Relaxed surfaces of SrBa3O4 (R-3m)

Miller indices refer to the conventional cell with roughly a = 3.9 Å, c = 37.7 Å. A slab's termination, or an adsorbate's site, needn't be the most stable one. Unless it was free, the lattice is the bulk crystal's, which may come from another functional.

A (01-18) slab (12 Ba, 16 O and 4 Sr atoms), relaxed in r2SCAN:
32
Lattice="3.8463 0 0 0 15.4356 0 0 0 24.1341" pbc="T T F"
Ba 1.923 2.011 7.899
Ba 1.923 13.463 7.916
Ba 1.923 5.951 8.006
O 0 -0.001 8.074
O 0 3.974 8.094
Sr 1.923 9.642 8.218
O 0 11.468 8.184
O 0 7.865 8.255
O 1.923 1.997 10.489
O 1.923 13.515 10.518
Ba 0 0.042 10.627
Ba 0 3.973 10.685
O 1.923 5.966 10.675
Sr 0 7.756 10.744
O 1.923 9.579 10.671
Ba 0 11.588 10.729
Ba 1.923 2.031 13.405
Sr 1.923 5.863 13.39
Ba 1.923 9.646 13.449
O 0 4.04 13.463
O 0 7.653 13.459
Ba 1.923 13.577 13.507
O 0 0.104 13.616
O 0 11.622 13.645
Sr 0 3.977 15.916
O 1.923 5.754 15.879
O 1.923 2.151 15.95
O 1.923 9.645 16.04
Ba 0 7.668 16.128
O 1.923 13.62 16.06
Ba 0 0.156 16.218
Ba 0 11.608 16.235

A (0 1 -1 11) slab (30 Ba, 40 O and 10 Sr atoms), relaxed in r2SCAN:
80
Lattice="7.6927 0 0 1.9232 17.5651 0 0 0 27.7697" pbc="T T F"
Ba 7.693 14.306 7.738
O 6.019 15.92 8.356
O 9.368 15.92 8.356
Ba 3.847 17.497 8.523
Ba 5.77 0.295 8.62
O 3.777 1.96 9.171
O 7.764 1.959 9.169
Sr 1.924 3.592 9.407
Sr 5.769 3.688 9.398
O 3.868 5.455 9.627
O 7.673 5.457 9.628
Ba 1.923 7.386 9.627
Ba 5.772 7.416 9.637
O 3.846 9.326 10.055
O 7.694 9.314 10.074
O 7.693 13.267 10.052
Ba 1.954 11.281 10.187
Ba 5.737 11.291 10.189
O 3.846 13.127 10.735
Ba 1.958 15.155 10.823
Ba 5.737 15.158 10.824
O 3.847 17.098 11.167
O 7.692 17.17 11.325
Sr 3.83 1.311 11.583
Sr 7.709 1.312 11.583
O 5.774 3.197 11.777
O 1.92 3.164 11.913
Ba 3.847 5.131 12.16
Ba 7.693 5.135 12.16
O 1.935 7.083 12.22
O 5.758 7.084 12.261
Ba 3.844 8.98 12.612
Ba 7.696 8.988 12.609
O 5.803 10.964 12.75
O 1.89 10.964 12.755
Ba 3.846 12.87 13.274
Ba 7.694 12.899 13.257
O 1.88 14.814 13.615
O 5.813 14.813 13.616
Sr 3.846 16.58 13.916
Sr 7.693 16.621 13.853
O 3.803 0.823 14.154
O 7.736 0.822 14.154
Ba 1.922 2.736 14.513
Ba 5.77 2.765 14.496
O 3.813 4.672 15.02
O 7.726 4.672 15.014
Ba 1.92 6.648 15.161
Ba 5.772 6.656 15.158
O 3.858 8.552 15.508
O 7.681 8.552 15.549
Ba 1.923 10.501 15.61
Ba 5.769 10.504 15.609
O 7.696 12.472 15.857
O 3.842 12.439 15.993
Sr 1.907 14.324 16.187
Sr 5.785 14.325 16.186
O 3.847 16.031 16.444
O 7.692 16.103 16.603
Ba 3.879 0.477 16.946
Ba 7.658 0.48 16.947
O 5.77 2.508 17.035
Ba 3.878 4.345 17.581
Ba 7.662 4.355 17.582
O 1.923 2.369 17.718
O 1.921 6.321 17.695
O 5.77 6.31 17.715
Ba 3.844 8.22 18.133
Ba 7.693 8.25 18.143
O 1.943 10.179 18.141
O 5.748 10.181 18.143
Sr 3.846 11.948 18.371
Sr 7.692 12.043 18.363
O 1.852 13.677 18.601
O 5.839 13.676 18.599
Ba 3.846 15.341 19.15
Ba 7.692 15.704 19.247
O 2.171 17.281 19.414
O 5.52 17.281 19.413
Ba 1.922 1.329 20.032

A (01-15) slab (24 Ba, 32 O and 8 Sr atoms), relaxed in r2SCAN:
64
Lattice="7.6927 0 0 1.9232 13.7905 0 0 0 27.9967" pbc="T T F"
Ba 5.772 2.914 7.687
O 4.096 1.299 8.343
O 7.446 1.296 8.341
Ba 3.848 13.553 8.533
Ba 7.694 13.147 8.64
O 1.961 11.413 9.279
O 5.732 11.411 9.278
Sr 7.687 9.683 9.692
Sr 3.849 9.772 9.675
O 5.774 4.071 9.944
O 1.917 7.972 10.054
O 5.772 7.989 10.088
Ba 3.823 6.133 10.193
Ba 7.716 6.099 10.206
O 1.92 4.282 10.736
Ba 7.73 2.248 10.785
Ba 3.808 2.261 10.781
O 1.926 0.301 11.074
O 5.769 0.217 11.351
Ba 1.946 12.201 11.71
Ba 5.744 12.209 11.708
O 7.701 10.159 12.072
O 3.84 10.174 12.191
Sr 1.921 8.411 12.528
Sr 5.771 8.421 12.53
O 3.865 6.626 12.81
O 7.677 6.633 12.833
Ba 1.927 4.676 13.266
Ba 5.771 4.711 13.255
O 3.919 2.766 13.541
O 7.621 2.763 13.535
Ba 1.923 0.867 14.043
Ba 5.769 0.854 13.953
O 1.995 12.749 14.462
O 5.697 12.746 14.456
Ba 3.845 10.801 14.742
Ba 7.689 10.836 14.73
O 1.939 8.879 15.164
O 5.751 8.886 15.187
Sr 3.844 7.091 15.467
Sr 7.695 7.101 15.469
O 5.776 5.338 15.805
O 1.915 5.353 15.925
Ba 3.872 3.303 16.289
Ba 7.669 3.311 16.287
O 1.924 1.504 16.646
O 5.767 1.42 16.923
Ba 1.886 13.264 17.212
Ba 5.808 13.251 17.216
O 7.696 11.229 17.261
Ba 1.9 9.413 17.791
Ba 5.793 9.379 17.804
O 3.843 7.523 17.909
O 7.699 7.54 17.943
O 3.842 11.441 18.053
Sr 5.767 5.74 18.322
Sr 1.929 5.829 18.304
O 3.884 4.101 18.719
O 7.655 4.099 18.718
Ba 1.922 2.365 19.357
Ba 5.768 1.959 19.464
O 0.247 0.425 19.656
O 3.596 0.422 19.654
Ba 3.844 12.598 20.309
